Relaxed structures: Fm-3m CaSe(100) on Pm-3m Mg3NF3(100)

1 cell of CaSe(100) on 1 of Mg3NF3(100), with [01-1] along [010]; the film is strained by −0.1% and −0.1% in the plane and +0.3% along its normal. The learned potential PET-MAD placed the film on the substrate, for up to three pairs of terminations. DFT then relaxed up to 6 Å on each side of the interface, with the rest of the substrate held and the rest of the film rigid, and the same atoms of each slab alone.

The interface (7 Ca, 15 F, 15 Mg, 5 N and 7 Se atoms), relaxed in r2SCAN+rVV10:
49
Lattice="4.1812 0 0 0 4.1812 0 0 0 53.76" pbc="T T F"
F 4.176 2.088 7.213
F 2.084 4.179 7.212
Mg 2.087 2.087 7.282
N 2.087 2.088 9.335
Mg 4.178 2.087 9.31
Mg 2.085 4.179 9.308
F 4.178 4.179 9.347
Mg 2.089 2.089 11.426
F 4.179 2.089 11.427
F 2.087 4.18 11.427
F 0 0 13.522
Mg 2.091 0 13.522
Mg 0 2.091 13.522
N 2.091 2.091 13.522
F 2.091 0 15.613
F 0 2.091 15.613
Mg 2.091 2.091 15.613
F 0 0 17.704
Mg 2.091 0 17.704
Mg 0 2.091 17.704
N 2.091 2.091 17.704
F 2.091 0 19.794
F 0 2.091 19.794
Mg 2.091 2.091 19.794
F 0.001 0.001 21.887
Mg 2.092 0.001 21.894
Mg 0.001 2.091 21.895
N 2.092 2.091 21.895
F 2.093 0.001 23.986
F 0.002 2.092 23.986
Mg 2.092 2.092 23.995
F 0.002 0.002 25.748
Mg 2.094 0.002 26.078
Mg 0.003 2.092 26.078
N 2.094 2.092 26.19
Se 0.003 0.001 28.749
Ca 2.094 2.091 28.753
Ca 0.004 0.001 31.725
Se 2.094 2.091 31.715
Se 0.003 0.001 34.673
Ca 2.094 2.091 34.673
Ca 0.003 0.001 37.641
Se 2.094 2.091 37.641
Se 0.003 0.001 40.61
Ca 2.094 2.091 40.61
Se 2.092 2.091 43.548
Ca 0.003 0 43.59
Ca 2.094 2.09 46.444
Se 0.004 0 46.556

The strained slab of Fm-3m CaSe(100) alone (7 Ca and 7 Se atoms), relaxed in r2SCAN+rVV10:
14
Lattice="4.1812 0 0 0 4.1812 0 0 0 32" pbc="T T F"
Se 0.003 4.181 7.085
Ca 2.094 2.09 7.197
Ca 0.002 0 10.053
Se 2.093 2.091 10.094
Se 0.004 0.001 13.031
Ca 2.095 2.092 13.031
Ca 0.004 0.001 16
Se 2.095 2.092 16
Se 0.004 0.001 18.968
Ca 2.095 2.092 18.968
Ca 0.004 0.001 21.948
Se 2.093 2.091 21.907
Ca 2.095 2.091 24.802
Se 0.004 0 24.915

The interface (7 Ca, 15 F, 15 Mg, 5 N and 7 Se atoms), relaxed in r2SCAN+rVV10:
49
Lattice="4.1812 0 0 0 4.1812 0 0 0 53.76" pbc="T T F"
F 4.177 4.178 7.168
N 2.085 2.088 7.417
Mg 4.176 2.087 7.378
Mg 2.086 4.178 7.379
Mg 2.087 2.088 9.509
F 4.178 2.087 9.516
F 2.086 4.179 9.516
F 0 0 11.622
N 2.09 2.09 11.618
Mg 4.18 2.089 11.611
Mg 2.091 4.18 11.61
F 2.091 0 13.713
F 0 2.091 13.713
Mg 2.091 2.091 13.713
F 0 0 15.803
Mg 2.091 0 15.803
Mg 0 2.091 15.803
N 2.091 2.091 15.803
F 2.091 0 17.894
F 0 2.091 17.894
Mg 2.091 2.091 17.894
F 0 0 19.984
Mg 2.091 0 19.984
Mg 0 2.091 19.984
N 2.091 2.091 19.984
F 2.091 0 22.086
F 0 2.091 22.086
Mg 2.09 2.09 22.085
F 0 0 24.185
Mg 2.091 0 24.19
Mg 0 2.091 24.19
N 2.09 2.09 24.183
Mg 2.09 2.09 26.265
F 4.181 2.093 26.296
F 2.092 4.18 26.296
Ca 4.179 4.174 28.659
Se 2.089 2.084 28.886
Se 4.18 4.174 31.705
Ca 2.09 2.083 31.766
Se 2.09 2.082 34.691
Ca 4.18 4.173 34.691
Ca 2.09 2.082 37.659
Se 4.18 4.173 37.659
Se 2.09 2.082 40.627
Ca 4.18 4.173 40.627
Ca 2.09 2.082 43.607
Se 4.179 4.172 43.566
Ca 0 4.172 46.461
Se 2.09 2.081 46.574
